Relaxed surfaces of MoAs2S (P-1)

Miller indices refer to the conventional cell with roughly a = 6.2 Å, b = 6.4 Å, c = 8.3 Å, alpha = 78.9°, beta = 93.3°, gamma = 90.0°. A slab's termination, or an adsorbate's site, needn't be the most stable one. Unless it was free, the lattice is the bulk crystal's, which may come from another functional.

A (101) slab (16 As, 8 Mo and 8 S atoms), relaxed in r2SCAN:
32
Lattice="6.2985 0 0 1.5691 10.554 0 0 0 22.3499" pbc="T T F"
S 5.494 5.748 7.272
S 2.365 5.756 7.275
As 2.326 9.397 7.314
As 5.537 9.397 7.312
Mo 3.932 7.406 7.94
Mo 7.075 7.366 7.938
As 1.093 2.396 8.149
As 3.62 2.395 8.152
As 0.483 0.288 9.295
As 4.238 0.286 9.293
Mo 2.358 6.015 9.688
Mo 5.5 5.994 9.679
As 0.808 3.936 10.077
As 3.907 3.935 10.075
S 3.936 7.683 10.257
S 7.071 7.678 10.26
S 2.361 1.623 12.09
S 5.496 1.618 12.093
As 2.325 5.364 12.273
As 5.525 5.366 12.275
Mo 0.775 3.285 12.662
Mo 3.932 3.307 12.671
As 2.651 9.013 13.055
As 5.194 9.015 13.057
As 2.04 6.905 14.201
As 5.813 6.905 14.198
Mo 2.357 1.934 14.411
Mo 5.5 1.895 14.41
As 2.376 10.458 15.036
As 5.464 10.457 15.038
S 0.768 3.544 15.075
S 3.938 3.552 15.078

A (101) slab with H added as an adsorbate (16 As, 1 H, 8 Mo and 8 S atoms), relaxed in r2SCAN with the first 16 atoms held:
33
Lattice="6.2985 0 0 1.5691 10.554 0 0 0 22.3499" pbc="T T F"
S 5.494 5.748 6.022
S 2.365 5.756 6.025
As 2.326 9.397 6.064
As 5.537 9.397 6.062
Mo 3.932 7.406 6.69
Mo 7.075 7.366 6.688
As 1.093 2.396 6.899
As 3.62 2.395 6.902
As 0.483 0.288 8.045
As 4.238 0.286 8.043
Mo 2.358 6.015 8.438
Mo 5.5 5.994 8.429
As 0.808 3.936 8.827
As 3.907 3.935 8.825
S 3.936 7.683 9.007
S 7.071 7.678 9.01
S 5.483 1.636 10.805
S 2.348 1.62 10.869
As 2.309 5.388 11.048
As 5.512 5.392 11.047
Mo 0.756 3.282 11.416
Mo 3.926 3.303 11.426
As 2.637 9.112 11.807
As 5.177 9.111 11.808
As 2.023 6.989 12.93
As 5.797 6.987 12.93
Mo 2.342 1.978 13.19
Mo 5.484 1.981 13.221
S 0.769 3.616 13.81
S 3.907 3.623 13.815
As 2.346 10.471 13.858
As 5.462 10.47 13.858
H 5.483 1.741 14.924

A (101) slab with H added as an adsorbate (16 As, 1 H, 8 Mo and 8 S atoms), relaxed in r2SCAN with the first 16 atoms held:
33
Lattice="6.2985 0 0 1.5691 10.554 0 0 0 22.3499" pbc="T T F"
S 5.494 5.748 6.022
S 2.365 5.756 6.025
As 2.326 9.397 6.064
As 5.537 9.397 6.062
Mo 3.932 7.406 6.69
Mo 7.075 7.366 6.688
As 1.093 2.396 6.899
As 3.62 2.395 6.902
As 0.483 0.288 8.045
As 4.238 0.286 8.043
Mo 2.358 6.015 8.438
Mo 5.5 5.994 8.429
As 0.808 3.936 8.827
As 3.907 3.935 8.825
S 3.936 7.683 9.007
S 7.071 7.678 9.01
S 2.353 1.614 10.865
S 5.494 1.622 10.862
As 2.329 5.341 11.008
As 5.521 5.355 11.012
Mo 0.778 3.292 11.413
Mo 3.92 3.3 11.422
As 2.725 8.875 11.706
As 5.248 9.024 11.884
As 2.071 6.857 12.954
As 5.845 6.878 12.951
Mo 5.477 1.924 13.185
Mo 2.356 1.951 13.193
As 2.334 10.475 13.505
S 3.923 3.599 13.819
S 0.756 3.552 13.855
As 5.425 10.51 13.9
H 2.347 9.722 14.811

A (101) slab with OH added as an adsorbate (16 As, 1 H, 8 Mo, 1 O and 8 S atoms), relaxed in r2SCAN with the first 16 atoms held:
34
Lattice="6.2985 0 0 1.5691 10.554 0 0 0 22.3499" pbc="T T F"
S 5.494 5.748 6.022
S 2.365 5.756 6.025
As 2.326 9.397 6.064
As 5.537 9.397 6.062
Mo 3.932 7.406 6.69
Mo 7.075 7.366 6.688
As 1.093 2.396 6.899
As 3.62 2.395 6.902
As 0.483 0.288 8.045
As 4.238 0.286 8.043
Mo 2.358 6.015 8.438
Mo 5.5 5.994 8.429
As 0.808 3.936 8.827
As 3.907 3.935 8.825
S 3.936 7.683 9.007
S 7.071 7.678 9.01
S 5.496 1.643 10.944
S 2.363 1.664 10.907
As 2.323 5.414 11.035
As 5.528 5.417 11.033
Mo 0.767 3.323 11.439
Mo 3.942 3.346 11.449
As 2.658 9.145 11.733
As 5.19 9.144 11.735
As 2.038 7.044 12.89
As 5.813 7.04 12.889
Mo 2.355 2.042 13.228
Mo 5.498 2.066 13.324
S 0.802 3.729 13.803
S 3.901 3.736 13.811
As 2.405 10.488 13.796
As 5.439 10.49 13.795
O 5.504 1.642 15.315
H 5.5 2.42 15.881

A (101) slab with OH added as an adsorbate (16 As, 1 H, 8 Mo, 1 O and 8 S atoms), relaxed in r2SCAN with the first 16 atoms held:
34
Lattice="6.2985 0 0 1.5691 10.554 0 0 0 22.3499" pbc="T T F"
S 5.494 5.748 6.022
S 2.365 5.756 6.025
As 2.326 9.397 6.064
As 5.537 9.397 6.062
Mo 3.932 7.406 6.69
Mo 7.075 7.366 6.688
As 1.093 2.396 6.899
As 3.62 2.395 6.902
As 0.483 0.288 8.045
As 4.238 0.286 8.043
Mo 2.358 6.015 8.438
Mo 5.5 5.994 8.429
As 0.808 3.936 8.827
As 3.907 3.935 8.825
S 3.936 7.683 9.007
S 7.071 7.678 9.01
S 2.356 1.627 10.862
S 5.496 1.624 10.865
As 2.333 5.344 11.009
As 5.523 5.365 11.019
Mo 0.774 3.301 11.411
Mo 3.929 3.309 11.432
As 2.745 8.844 11.699
As 5.254 9.032 11.919
As 2.078 6.845 12.97
As 5.856 6.878 12.97
Mo 5.493 1.918 13.192
Mo 2.341 1.963 13.19
As 2.341 10.489 13.439
S 0.751 3.566 13.842
S 3.927 3.59 13.84
As 5.41 10.533 13.923
O 2.259 9.707 15.05
H 3.15 9.42 15.301
